Relaxed structures from a DFT study of an adlayer of Cp on N-terminated ε-TaN(10-11)

They can include metastable forms and reference structures, such as a clean host or a free molecule. Learned potentials proposed many of the starting structures, and made any amorphous part.

A slab (C5H5N84Ta84), relaxed in rev-vdW-DF2 with the first 98 atoms held:
178
Lattice="14.9646 0 0 -5.2147 13.088 0 0 0 27.5" pbc="T T F"
N 11.251 1.442 6
N 1.955 3.312 6
N 7.623 5.182 6
N -1.673 7.051 6
N 3.996 8.921 6
N 9.664 10.791 6
N 0.368 12.661 6
Ta 7.607 0.112 6.553
Ta 13.276 1.981 6.553
Ta 3.98 3.851 6.553
Ta 9.648 5.721 6.553
Ta 0.352 7.59 6.553
Ta 6.02 9.46 6.553
Ta -3.276 11.33 6.553
N 3.023 0.073 6.961
Ta 1.599 1.541 6.961
N 8.692 1.943 6.961
Ta 7.267 3.411 6.961
N -0.604 3.812 6.961
Ta -2.029 5.281 6.961
N 5.064 5.682 6.961
Ta 3.64 7.15 6.961
N 10.732 7.552 6.961
Ta 9.308 9.02 6.961
N 1.436 9.422 6.961
Ta 0.012 10.89 6.961
N 7.105 11.291 6.961
Ta 5.68 12.76 6.961
Ta 4.886 1.101 7.369
Ta 10.555 2.971 7.369
Ta 1.259 4.841 7.369
Ta 6.927 6.711 7.369
Ta -2.369 8.58 7.369
Ta 3.3 10.45 7.369
Ta 8.968 12.32 7.369
N -0.182 1.239 7.922
N 5.487 3.109 7.922
N 11.155 4.979 7.922
N 1.859 6.848 7.922
N 7.527 8.718 7.922
N -1.769 10.588 7.922
N 3.9 12.457 7.922
N 6.716 0.673 8.447
N 12.385 2.542 8.447
N 3.089 4.412 8.447
N 8.757 6.282 8.447
N -0.539 8.151 8.447
N 5.129 10.021 8.447
N -4.167 11.891 8.447
Ta 8.741 1.212 9
Ta -0.555 3.081 9
Ta 5.113 4.951 9
Ta 10.782 6.821 9
Ta 1.486 8.69 9
Ta 7.154 10.56 9
Ta -2.142 12.43 9
Ta 12.029 0.772 9.408
N 4.157 1.173 9.408
Ta 2.733 2.641 9.408
N 9.826 3.043 9.408
Ta 8.401 4.511 9.408
N 0.529 4.912 9.408
Ta -0.895 6.381 9.408
N 6.198 6.782 9.408
Ta 4.773 8.251 9.408
N -3.098 8.652 9.408
Ta 10.442 10.12 9.408
N 2.57 10.521 9.408
Ta 1.146 11.99 9.408
N 8.239 12.391 9.408
Ta 0.352 0.332 9.816
Ta 6.02 2.201 9.816
Ta 11.689 4.071 9.816
Ta 2.393 5.941 9.816
Ta 8.061 7.811 9.816
Ta -1.235 9.68 9.816
Ta 4.433 11.55 9.816
N 10.248 0.469 10.369
N 0.952 2.339 10.369
N 6.62 4.209 10.369
N 12.289 6.078 10.369
N 2.993 7.948 10.369
N 8.661 9.818 10.369
N -0.635 11.688 10.369
N 7.85 1.772 10.894
N -1.446 3.642 10.894
N 4.223 5.512 10.894
N 9.891 7.382 10.894
N 0.595 9.251 10.894
N 6.263 11.121 10.894
N -3.033 12.991 10.894
Ta 4.206 0.442 11.447
Ta 9.875 2.312 11.447
Ta 0.579 4.181 11.447
Ta 6.247 6.051 11.447
Ta -3.049 7.921 11.447
Ta 2.619 9.79 11.447
Ta 8.288 11.66 11.447
Ta 3.869 3.735 11.836
Ta 9.562 5.605 11.841
Ta 0.251 7.476 11.847
Ta 7.51 0 11.855
N 14.588 0.394 11.856
Ta 13.178 1.867 11.851
N 5.291 2.27 11.854
N 10.97 4.128 11.855
N 1.674 6.014 11.859
N 7.324 7.87 11.873
Ta 5.913 9.346 11.86
N -1.959 9.743 11.858
Ta -3.371 11.214 11.852
N 3.708 11.616 11.856
Ta 1.48 1.424 12.262
Ta 7.158 3.303 12.269
Ta 12.833 5.164 12.258
Ta 3.532 7.05 12.284
Ta 9.187 8.906 12.271
Ta -0.098 10.777 12.267
Ta 5.564 12.655 12.261
N 11.39 1.577 12.793
N 2.088 3.433 12.781
N 7.785 5.332 12.811
N -1.533 7.183 12.793
N 4.117 9.057 12.798
N 9.806 10.926 12.796
N 0.506 12.791 12.792
N 3.299 0.954 13.33
N -0.315 4.698 13.328
N 11.018 8.46 13.326
N 1.718 10.311 13.339
N 7.382 12.194 13.317
N 8.972 2.85 13.358
N 5.35 6.556 13.411
Ta 5.363 1.6 13.926
Ta 11.048 3.469 13.933
Ta 1.749 5.343 13.933
Ta -1.882 9.085 13.934
Ta 3.809 10.944 13.925
Ta 9.455 12.826 13.935
Ta 7.426 7.19 13.952
Ta 10.674 6.646 14.228
Ta 6.987 10.41 14.243
Ta 8.551 1.034 14.27
N 0.749 1.553 14.322
Ta -0.747 2.906 14.27
N 6.429 3.396 14.316
N 12.136 5.257 14.319
N 2.784 7.173 14.3
Ta 1.285 8.514 14.264
N 8.467 9.037 14.317
N -0.822 10.9 14.324
Ta -2.322 12.248 14.268
N 4.843 12.779 14.315
Ta 4.93 4.738 14.351
Ta 11.955 0.736 14.593
Ta 2.63 2.596 14.589
Ta 8.307 4.488 14.624
Ta -0.971 6.344 14.592
Ta 10.362 10.1 14.599
Ta 1.069 11.96 14.594
Ta 4.708 8.175 14.675
N 8.971 6.351 15.082
N 5.257 10.07 15.12
N 6.793 0.7 15.155
N 12.468 2.56 15.16
N 3.07 4.396 15.163
N -0.458 8.171 15.163
N -4.078 11.916 15.157
C 6.585 5.815 16.072
C 6.483 7.33 16.178
H 7.355 7.898 16.518
C 5.292 5.313 16.557
H 7.481 5.34 16.56
C 5.179 7.614 16.846
H 5.132 4.282 16.883
C 4.498 6.394 17.002
H 3.496 6.286 17.417
H 4.961 8.523 17.406

A slab (C5H5N84Ta84), relaxed in rev-vdW-DF2 with the first 98 atoms held:
178
Lattice="14.9646 0 0 -5.2147 13.088 0 0 0 27.5" pbc="T T F"
N 11.251 1.442 6
N 1.955 3.312 6
N 7.623 5.182 6
N -1.673 7.051 6
N 3.996 8.921 6
N 9.664 10.791 6
N 0.368 12.661 6
Ta 7.607 0.112 6.553
Ta 13.276 1.981 6.553
Ta 3.98 3.851 6.553
Ta 9.648 5.721 6.553
Ta 0.352 7.59 6.553
Ta 6.02 9.46 6.553
Ta -3.276 11.33 6.553
N 3.023 0.073 6.961
Ta 1.599 1.541 6.961
N 8.692 1.943 6.961
Ta 7.267 3.411 6.961
N -0.604 3.812 6.961
Ta -2.029 5.281 6.961
N 5.064 5.682 6.961
Ta 3.64 7.15 6.961
N 10.732 7.552 6.961
Ta 9.308 9.02 6.961
N 1.436 9.422 6.961
Ta 0.012 10.89 6.961
N 7.105 11.291 6.961
Ta 5.68 12.76 6.961
Ta 4.886 1.101 7.369
Ta 10.555 2.971 7.369
Ta 1.259 4.841 7.369
Ta 6.927 6.711 7.369
Ta -2.369 8.58 7.369
Ta 3.3 10.45 7.369
Ta 8.968 12.32 7.369
N -0.182 1.239 7.922
N 5.487 3.109 7.922
N 11.155 4.979 7.922
N 1.859 6.848 7.922
N 7.527 8.718 7.922
N -1.769 10.588 7.922
N 3.9 12.457 7.922
N 6.716 0.673 8.447
N 12.385 2.542 8.447
N 3.089 4.412 8.447
N 8.757 6.282 8.447
N -0.539 8.151 8.447
N 5.129 10.021 8.447
N -4.167 11.891 8.447
Ta 8.741 1.212 9
Ta -0.555 3.081 9
Ta 5.113 4.951 9
Ta 10.782 6.821 9
Ta 1.486 8.69 9
Ta 7.154 10.56 9
Ta -2.142 12.43 9
Ta 12.029 0.772 9.408
N 4.157 1.173 9.408
Ta 2.733 2.641 9.408
N 9.826 3.043 9.408
Ta 8.401 4.511 9.408
N 0.529 4.912 9.408
Ta -0.895 6.381 9.408
N 6.198 6.782 9.408
Ta 4.773 8.251 9.408
N -3.098 8.652 9.408
Ta 10.442 10.12 9.408
N 2.57 10.521 9.408
Ta 1.146 11.99 9.408
N 8.239 12.391 9.408
Ta 0.352 0.332 9.816
Ta 6.02 2.201 9.816
Ta 11.689 4.071 9.816
Ta 2.393 5.941 9.816
Ta 8.061 7.811 9.816
Ta -1.235 9.68 9.816
Ta 4.433 11.55 9.816
N 10.248 0.469 10.369
N 0.952 2.339 10.369
N 6.62 4.209 10.369
N 12.289 6.078 10.369
N 2.993 7.948 10.369
N 8.661 9.818 10.369
N -0.635 11.688 10.369
N 7.85 1.772 10.894
N -1.446 3.642 10.894
N 4.223 5.512 10.894
N 9.891 7.382 10.894
N 0.595 9.251 10.894
N 6.263 11.121 10.894
N -3.033 12.991 10.894
Ta 4.206 0.442 11.447
Ta 9.875 2.312 11.447
Ta 0.579 4.181 11.447
Ta 6.247 6.051 11.447
Ta -3.049 7.921 11.447
Ta 2.619 9.79 11.447
Ta 8.288 11.66 11.447
N 14.579 0.395 11.847
Ta 2.291 13.085 11.844
Ta 13.163 1.868 11.854
N 5.293 2.265 11.858
Ta 3.881 3.734 11.853
N 10.964 4.132 11.85
Ta 9.55 5.602 11.851
N 1.669 6.002 11.857
Ta 0.258 7.475 11.85
N 7.336 7.871 11.855
Ta 5.924 9.348 11.85
N -1.959 9.744 11.857
Ta -3.37 11.217 11.851
N 3.717 11.625 11.862
Ta 1.484 1.428 12.27
Ta 7.152 3.3 12.265
Ta 12.82 5.18 12.26
Ta 3.526 7.037 12.264
Ta 9.197 8.904 12.266
Ta -0.098 10.778 12.264
Ta 5.585 12.665 12.285
N 11.393 1.562 12.846
N 2.094 3.443 12.8
N 7.761 5.313 12.794
N -1.529 7.189 12.79
N 4.132 9.049 12.79
N 9.807 10.922 12.787
N 0.509 12.795 12.793
N 3.305 0.96 13.34
N 8.971 2.838 13.33
N -0.326 4.717 13.318
N 5.344 6.57 13.334
N 11.014 8.431 13.326
N 1.714 10.304 13.329
N 7.411 12.187 13.441
Ta 5.376 1.599 13.934
Ta 11.057 3.463 13.922
Ta 1.748 5.346 13.936
Ta 7.417 7.217 13.935
Ta -1.877 9.083 13.93
Ta 3.773 10.954 13.923
Ta 9.501 12.802 13.902
Ta -0.717 2.921 14.235
Ta 8.552 1.047 14.254
N 0.762 1.542 14.335
N 6.429 3.421 14.321
Ta 4.932 4.772 14.27
N 12.102 5.306 14.309
Ta 10.595 6.641 14.269
N 2.802 7.161 14.323
Ta 1.3 8.51 14.27
N 8.484 9.026 14.326
Ta 6.959 10.345 14.255
N -0.819 10.898 14.321
Ta -2.305 12.253 14.274
N 4.788 12.764 14.254
Ta 2.655 2.614 14.605
Ta 8.322 4.484 14.594
Ta -0.97 6.35 14.59
Ta 4.697 8.214 14.587
Ta 10.393 10.074 14.582
Ta 1.069 11.959 14.597
Ta 11.903 0.685 14.841
N 12.511 2.646 15.085
N 5.181 10.038 15.15
N 6.811 0.693 15.16
N 3.18 4.436 15.159
N 8.841 6.305 15.159
N -0.452 8.178 15.154
N -4.074 11.908 15.159
H 7.447 10.92 16.565
C 7.169 11.977 16.604
H 9.198 12.963 16.73
C 8.113 13.062 16.729
H 4.963 11.895 16.819
C 5.878 12.475 16.88
C 11.207 0.768 17.197
C 12.59 1.106 17.164
H 13.001 2.082 17.391
H 10.391 1.431 17.471

A slab (C5H5N84Ta84), relaxed in rev-vdW-DF2 with the first 98 atoms held:
178
Lattice="14.9646 0 0 -5.2147 13.088 0 0 0 27.5" pbc="T T F"
N 11.251 1.442 6
N 1.955 3.312 6
N 7.623 5.182 6
N -1.673 7.051 6
N 3.996 8.921 6
N 9.664 10.791 6
N 0.368 12.661 6
Ta 7.607 0.112 6.553
Ta 13.276 1.981 6.553
Ta 3.98 3.851 6.553
Ta 9.648 5.721 6.553
Ta 0.352 7.59 6.553
Ta 6.02 9.46 6.553
Ta -3.276 11.33 6.553
N 3.023 0.073 6.961
Ta 1.599 1.541 6.961
N 8.692 1.943 6.961
Ta 7.267 3.411 6.961
N -0.604 3.812 6.961
Ta -2.029 5.281 6.961
N 5.064 5.682 6.961
Ta 3.64 7.15 6.961
N 10.732 7.552 6.961
Ta 9.308 9.02 6.961
N 1.436 9.422 6.961
Ta 0.012 10.89 6.961
N 7.105 11.291 6.961
Ta 5.68 12.76 6.961
Ta 4.886 1.101 7.369
Ta 10.555 2.971 7.369
Ta 1.259 4.841 7.369
Ta 6.927 6.711 7.369
Ta -2.369 8.58 7.369
Ta 3.3 10.45 7.369
Ta 8.968 12.32 7.369
N -0.182 1.239 7.922
N 5.487 3.109 7.922
N 11.155 4.979 7.922
N 1.859 6.848 7.922
N 7.527 8.718 7.922
N -1.769 10.588 7.922
N 3.9 12.457 7.922
N 6.716 0.673 8.447
N 12.385 2.542 8.447
N 3.089 4.412 8.447
N 8.757 6.282 8.447
N -0.539 8.151 8.447
N 5.129 10.021 8.447
N -4.167 11.891 8.447
Ta 8.741 1.212 9
Ta -0.555 3.081 9
Ta 5.113 4.951 9
Ta 10.782 6.821 9
Ta 1.486 8.69 9
Ta 7.154 10.56 9
Ta -2.142 12.43 9
Ta 12.029 0.772 9.408
N 4.157 1.173 9.408
Ta 2.733 2.641 9.408
N 9.826 3.043 9.408
Ta 8.401 4.511 9.408
N 0.529 4.912 9.408
Ta -0.895 6.381 9.408
N 6.198 6.782 9.408
Ta 4.773 8.251 9.408
N -3.098 8.652 9.408
Ta 10.442 10.12 9.408
N 2.57 10.521 9.408
Ta 1.146 11.99 9.408
N 8.239 12.391 9.408
Ta 0.352 0.332 9.816
Ta 6.02 2.201 9.816
Ta 11.689 4.071 9.816
Ta 2.393 5.941 9.816
Ta 8.061 7.811 9.816
Ta -1.235 9.68 9.816
Ta 4.433 11.55 9.816
N 10.248 0.469 10.369
N 0.952 2.339 10.369
N 6.62 4.209 10.369
N 12.289 6.078 10.369
N 2.993 7.948 10.369
N 8.661 9.818 10.369
N -0.635 11.688 10.369
N 7.85 1.772 10.894
N -1.446 3.642 10.894
N 4.223 5.512 10.894
N 9.891 7.382 10.894
N 0.595 9.251 10.894
N 6.263 11.121 10.894
N -3.033 12.991 10.894
Ta 4.206 0.442 11.447
Ta 9.875 2.312 11.447
Ta 0.579 4.181 11.447
Ta 6.247 6.051 11.447
Ta -3.049 7.921 11.447
Ta 2.619 9.79 11.447
Ta 8.288 11.66 11.447
Ta 13.161 1.869 11.841
Ta 9.546 5.607 11.845
N 1.662 6.017 11.833
N 14.585 0.409 11.858
N 5.292 2.266 11.859
Ta 3.88 3.741 11.86
N 10.965 4.145 11.853
Ta 0.238 7.476 11.859
N 7.335 7.874 11.857
Ta 5.925 9.344 11.851
N -1.956 9.739 11.861
Ta -3.367 11.214 11.856
N 3.707 11.612 11.858
Ta 2.295 13.084 11.853
Ta 1.495 1.44 12.264
Ta 7.155 3.298 12.264
Ta 12.821 5.186 12.28
Ta 3.531 7.041 12.262
Ta 9.195 8.908 12.267
Ta -0.102 10.778 12.266
Ta 5.569 12.648 12.269
N 11.387 1.577 12.795
N 2.094 3.448 12.791
N 7.764 5.313 12.787
N -1.551 7.17 12.815
N 4.139 9.058 12.794
N 9.802 10.926 12.796
N 0.506 12.793 12.796
N 8.968 2.83 13.339
N -0.303 4.661 13.346
N 5.353 6.564 13.341
N 11.015 8.44 13.337
N 1.713 10.312 13.332
N 7.389 12.181 13.341
N 3.31 0.957 13.374
Ta 5.379 1.606 13.934
Ta 11.047 3.481 13.939
Ta 1.77 5.348 13.855
Ta 7.411 7.203 13.934
Ta -1.85 9.041 13.942
Ta 3.792 10.958 13.934
Ta 9.459 12.849 13.932
Ta 8.557 1.034 14.267
N 0.772 1.541 14.287
N 6.42 3.434 14.318
Ta 4.934 4.786 14.278
N 12.065 5.295 14.3
Ta 10.583 6.641 14.255
N 2.808 7.169 14.319
Ta 1.301 8.524 14.257
N 8.472 9.028 14.323
Ta 6.975 10.38 14.267
N -0.811 10.881 14.325
Ta -2.324 12.226 14.268
N 4.843 12.774 14.326
Ta -0.728 2.952 14.484
Ta 11.942 0.759 14.596
Ta 8.303 4.486 14.592
Ta 4.693 8.223 14.601
Ta 10.364 10.086 14.591
Ta 1.067 11.96 14.594
Ta 2.578 2.571 14.653
Ta -0.917 6.204 14.651
N -0.423 8.142 15.147
N -4.082 11.909 15.148
N 6.802 0.703 15.153
N 12.382 2.572 15.213
N 3.143 4.509 15.242
N 8.844 6.299 15.166
N 5.222 10.044 15.156
C 0.867 5.485 16.03
C -0.368 4.638 16.293
C 2.134 4.586 16.372
C 0.102 3.231 16.545
C 1.598 3.161 16.597
H 0.93 6.421 16.602
H -1.118 5.001 17.021
H 2.649 5.026 17.245
H -0.478 2.648 17.268
H 2.018 2.675 17.493

A slab (C10H10N84Ta84), relaxed in rev-vdW-DF2 with the first 98 atoms held:
188
Lattice="14.9646 0 0 -5.2147 13.088 0 0 0 27.5" pbc="T T F"
N 11.251 1.442 6
N 1.955 3.312 6
N 7.623 5.182 6
N -1.673 7.051 6
N 3.996 8.921 6
N 9.664 10.791 6
N 0.368 12.661 6
Ta 7.607 0.112 6.553
Ta 13.276 1.981 6.553
Ta 3.98 3.851 6.553
Ta 9.648 5.721 6.553
Ta 0.352 7.59 6.553
Ta 6.02 9.46 6.553
Ta -3.276 11.33 6.553
N 3.023 0.073 6.961
Ta 1.599 1.541 6.961
N 8.692 1.943 6.961
Ta 7.267 3.411 6.961
N -0.604 3.812 6.961
Ta -2.029 5.281 6.961
N 5.064 5.682 6.961
Ta 3.64 7.15 6.961
N 10.732 7.552 6.961
Ta 9.308 9.02 6.961
N 1.436 9.422 6.961
Ta 0.012 10.89 6.961
N 7.105 11.291 6.961
Ta 5.68 12.76 6.961
Ta 4.886 1.101 7.369
Ta 10.555 2.971 7.369
Ta 1.259 4.841 7.369
Ta 6.927 6.711 7.369
Ta -2.369 8.58 7.369
Ta 3.3 10.45 7.369
Ta 8.968 12.32 7.369
N -0.182 1.239 7.922
N 5.487 3.109 7.922
N 11.155 4.979 7.922
N 1.859 6.848 7.922
N 7.527 8.718 7.922
N -1.769 10.588 7.922
N 3.9 12.457 7.922
N 6.716 0.673 8.447
N 12.385 2.542 8.447
N 3.089 4.412 8.447
N 8.757 6.282 8.447
N -0.539 8.151 8.447
N 5.129 10.021 8.447
N -4.167 11.891 8.447
Ta 8.741 1.212 9
Ta -0.555 3.081 9
Ta 5.113 4.951 9
Ta 10.782 6.821 9
Ta 1.486 8.69 9
Ta 7.154 10.56 9
Ta -2.142 12.43 9
Ta 12.029 0.772 9.408
N 4.157 1.173 9.408
Ta 2.733 2.641 9.408
N 9.826 3.043 9.408
Ta 8.401 4.511 9.408
N 0.529 4.912 9.408
Ta -0.895 6.381 9.408
N 6.198 6.782 9.408
Ta 4.773 8.251 9.408
N -3.098 8.652 9.408
Ta 10.442 10.12 9.408
N 2.57 10.521 9.408
Ta 1.146 11.99 9.408
N 8.239 12.391 9.408
Ta 0.352 0.332 9.816
Ta 6.02 2.201 9.816
Ta 11.689 4.071 9.816
Ta 2.393 5.941 9.816
Ta 8.061 7.811 9.816
Ta -1.235 9.68 9.816
Ta 4.433 11.55 9.816
N 10.248 0.469 10.369
N 0.952 2.339 10.369
N 6.62 4.209 10.369
N 12.289 6.078 10.369
N 2.993 7.948 10.369
N 8.661 9.818 10.369
N -0.635 11.688 10.369
N 7.85 1.772 10.894
N -1.446 3.642 10.894
N 4.223 5.512 10.894
N 9.891 7.382 10.894
N 0.595 9.251 10.894
N 6.263 11.121 10.894
N -3.033 12.991 10.894
Ta 4.206 0.442 11.447
Ta 9.875 2.312 11.447
Ta 0.579 4.181 11.447
Ta 6.247 6.051 11.447
Ta -3.049 7.921 11.447
Ta 2.619 9.79 11.447
Ta 8.288 11.66 11.447
Ta 7.521 -0.001 11.843
Ta 13.176 1.868 11.844
Ta 3.857 3.734 11.845
Ta 9.564 5.603 11.84
Ta 0.252 7.479 11.85
Ta -3.384 11.213 11.835
N 14.596 0.403 11.858
N 5.28 2.267 11.872
N 10.972 4.127 11.857
N 1.676 6.015 11.858
N 7.321 7.87 11.871
Ta 5.912 9.347 11.857
N -1.962 9.748 11.854
N 3.715 11.61 11.855
Ta 1.486 1.434 12.28
Ta 7.147 3.302 12.274
Ta 12.836 5.163 12.257
Ta 3.53 7.056 12.279
Ta 9.18 8.901 12.265
Ta -0.095 10.78 12.268
Ta 5.575 12.65 12.252
N 11.392 1.576 12.792
N 2.067 3.437 12.783
N 7.785 5.334 12.811
N -1.534 7.182 12.791
N 4.117 9.059 12.796
N 9.8 10.913 12.782
N 0.529 12.809 12.809
N 8.977 2.872 13.342
N -0.314 4.704 13.327
N 11.014 8.452 13.317
N 7.393 12.195 13.307
N 3.309 0.942 13.407
N 5.35 6.571 13.394
N 1.718 10.329 13.355
Ta 11.048 3.467 13.936
Ta 1.763 5.327 13.924
Ta -1.893 9.076 13.926
Ta 3.809 10.935 13.925
Ta 9.458 12.82 13.934
Ta 5.384 1.573 13.95
Ta 7.425 7.191 13.95
Ta 8.632 1.039 14.228
Ta 10.678 6.64 14.224
Ta 6.98 10.415 14.242
N 0.735 1.56 14.298
Ta -0.756 2.908 14.266
N 6.422 3.406 14.309
Ta 4.941 4.774 14.314
N 12.14 5.252 14.321
N 2.784 7.174 14.294
Ta 1.282 8.515 14.264
N 8.454 9.035 14.313
N -0.822 10.867 14.314
Ta -2.319 12.211 14.347
N 4.88 12.74 14.31
Ta 11.956 0.727 14.59
Ta 8.314 4.495 14.623
Ta -0.971 6.341 14.59
Ta 10.338 10.078 14.591
Ta 1.058 11.962 14.62
Ta 2.645 2.555 14.675
Ta 4.704 8.178 14.675
N 6.925 0.738 15.083
N 3.116 4.416 15.119
N 8.974 6.351 15.082
N 5.256 10.066 15.124
N 12.471 2.55 15.166
N -0.464 8.169 15.163
N -4.179 11.87 15.162
C 4.541 0.177 16.067
C 6.584 5.828 16.064
C 4.428 1.692 16.18
C 6.49 7.343 16.175
H 5.305 2.24 16.538
C 5.285 5.337 16.545
H 7.368 7.908 16.504
H 0.231 12.8 16.55
H 7.475 5.344 16.555
C -1.956 12.748 16.565
C 3.117 1.959 16.847
H 5.122 4.313 16.889
C 5.194 7.635 16.851
H -2.11 11.71 16.873
C 2.457 0.729 17.016
C 4.502 6.422 17
H 1.458 0.612 17.436
H 2.888 2.859 17.419
H 3.499 6.323 17.416
H 4.981 8.548 17.406

A slab (C10H10N84Ta84), relaxed in rev-vdW-DF2 with the first 98 atoms held:
188
Lattice="14.9646 0 0 -5.2147 13.088 0 0 0 27.5" pbc="T T F"
N 11.251 1.442 6
N 1.955 3.312 6
N 7.623 5.182 6
N -1.673 7.051 6
N 3.996 8.921 6
N 9.664 10.791 6
N 0.368 12.661 6
Ta 7.607 0.112 6.553
Ta 13.276 1.981 6.553
Ta 3.98 3.851 6.553
Ta 9.648 5.721 6.553
Ta 0.352 7.59 6.553
Ta 6.02 9.46 6.553
Ta -3.276 11.33 6.553
N 3.023 0.073 6.961
Ta 1.599 1.541 6.961
N 8.692 1.943 6.961
Ta 7.267 3.411 6.961
N -0.604 3.812 6.961
Ta -2.029 5.281 6.961
N 5.064 5.682 6.961
Ta 3.64 7.15 6.961
N 10.732 7.552 6.961
Ta 9.308 9.02 6.961
N 1.436 9.422 6.961
Ta 0.012 10.89 6.961
N 7.105 11.291 6.961
Ta 5.68 12.76 6.961
Ta 4.886 1.101 7.369
Ta 10.555 2.971 7.369
Ta 1.259 4.841 7.369
Ta 6.927 6.711 7.369
Ta -2.369 8.58 7.369
Ta 3.3 10.45 7.369
Ta 8.968 12.32 7.369
N -0.182 1.239 7.922
N 5.487 3.109 7.922
N 11.155 4.979 7.922
N 1.859 6.848 7.922
N 7.527 8.718 7.922
N -1.769 10.588 7.922
N 3.9 12.457 7.922
N 6.716 0.673 8.447
N 12.385 2.542 8.447
N 3.089 4.412 8.447
N 8.757 6.282 8.447
N -0.539 8.151 8.447
N 5.129 10.021 8.447
N -4.167 11.891 8.447
Ta 8.741 1.212 9
Ta -0.555 3.081 9
Ta 5.113 4.951 9
Ta 10.782 6.821 9
Ta 1.486 8.69 9
Ta 7.154 10.56 9
Ta -2.142 12.43 9
Ta 12.029 0.772 9.408
N 4.157 1.173 9.408
Ta 2.733 2.641 9.408
N 9.826 3.043 9.408
Ta 8.401 4.511 9.408
N 0.529 4.912 9.408
Ta -0.895 6.381 9.408
N 6.198 6.782 9.408
Ta 4.773 8.251 9.408
N -3.098 8.652 9.408
Ta 10.442 10.12 9.408
N 2.57 10.521 9.408
Ta 1.146 11.99 9.408
N 8.239 12.391 9.408
Ta 0.352 0.332 9.816
Ta 6.02 2.201 9.816
Ta 11.689 4.071 9.816
Ta 2.393 5.941 9.816
Ta 8.061 7.811 9.816
Ta -1.235 9.68 9.816
Ta 4.433 11.55 9.816
N 10.248 0.469 10.369
N 0.952 2.339 10.369
N 6.62 4.209 10.369
N 12.289 6.078 10.369
N 2.993 7.948 10.369
N 8.661 9.818 10.369
N -0.635 11.688 10.369
N 7.85 1.772 10.894
N -1.446 3.642 10.894
N 4.223 5.512 10.894
N 9.891 7.382 10.894
N 0.595 9.251 10.894
N 6.263 11.121 10.894
N -3.033 12.991 10.894
Ta 4.206 0.442 11.447
Ta 9.875 2.312 11.447
Ta 0.579 4.181 11.447
Ta 6.247 6.051 11.447
Ta -3.049 7.921 11.447
Ta 2.619 9.79 11.447
Ta 8.288 11.66 11.447
Ta 13.178 1.867 11.847
Ta 3.874 3.737 11.836
Ta 9.557 5.606 11.832
N 1.662 6.014 11.847
Ta 0.236 7.478 11.848
N -1.957 9.741 11.85
Ta -3.372 11.209 11.849
Ta 7.513 0 11.852
N 14.59 0.39 11.852
N 5.293 2.27 11.854
N 10.979 4.14 11.861
N 7.323 7.87 11.873
Ta 5.912 9.346 11.859
N 3.71 11.614 11.856
Ta 1.481 1.419 12.26
Ta 7.16 3.303 12.266
Ta 12.85 5.181 12.277
Ta 3.53 7.047 12.286
Ta 9.185 8.906 12.268
Ta -0.101 10.788 12.258
Ta 5.563 12.653 12.258
N 11.386 1.573 12.788
N 2.092 3.434 12.775
N 7.784 5.331 12.808
N -1.529 7.167 12.844
N 4.118 9.056 12.804
N 9.805 10.923 12.794
N 0.51 12.796 12.788
N 3.302 0.947 13.32
N 8.971 2.845 13.346
N 11.019 8.465 13.316
N 1.717 10.329 13.318
N 7.384 12.195 13.313
N -0.289 4.703 13.438
N 5.351 6.555 13.415
Ta 5.368 1.596 13.924
Ta 11.029 3.468 13.925
Ta 1.791 5.315 13.896
Ta -1.866 9.07 13.92
Ta 3.808 10.942 13.93
Ta 9.457 12.821 13.936
Ta 7.427 7.183 13.951
N 12.08 5.253 14.243
Ta 10.663 6.656 14.211
Ta 1.311 8.532 14.231
Ta 6.992 10.41 14.243
Ta 8.55 1.032 14.27
N 0.765 1.537 14.326
Ta -0.757 2.86 14.252
N 6.436 3.391 14.318
N 2.783 7.158 14.308
N 8.467 9.031 14.313
N -0.819 10.909 14.308
Ta -2.323 12.245 14.266
N 4.842 12.776 14.315
Ta 4.949 4.74 14.361
Ta 11.955 0.728 14.582
Ta 2.654 2.578 14.573
Ta 8.312 4.48 14.622
Ta 10.362 10.098 14.596
Ta 1.071 11.957 14.588
Ta 4.702 8.176 14.682
Ta -1.016 6.282 14.841
N 8.972 6.344 15.087
N -0.417 8.248 15.088
N 5.263 10.066 15.121
N 6.795 0.697 15.154
N 12.436 2.55 15.154
N 3.08 4.387 15.161
N -4.076 11.909 15.16
C 6.584 5.811 16.071
C 6.496 7.328 16.176
H 7.377 7.889 16.502
H -0.305 3.43 16.572
C -0.568 4.49 16.611
C 5.288 5.322 16.567
H 7.478 5.327 16.556
H 1.469 5.447 16.728
C 0.387 5.564 16.742
H 12.188 4.438 16.814
H 5.125 4.295 16.906
C -1.854 5.006 16.882
C 5.208 7.625 16.863
C 4.516 6.416 17.027
C -1.723 6.384 17.199
C -0.337 6.706 17.17
H 0.084 7.68 17.389
H 4.999 8.544 17.409
H 3.528 6.326 17.477
H -2.532 7.06 17.462
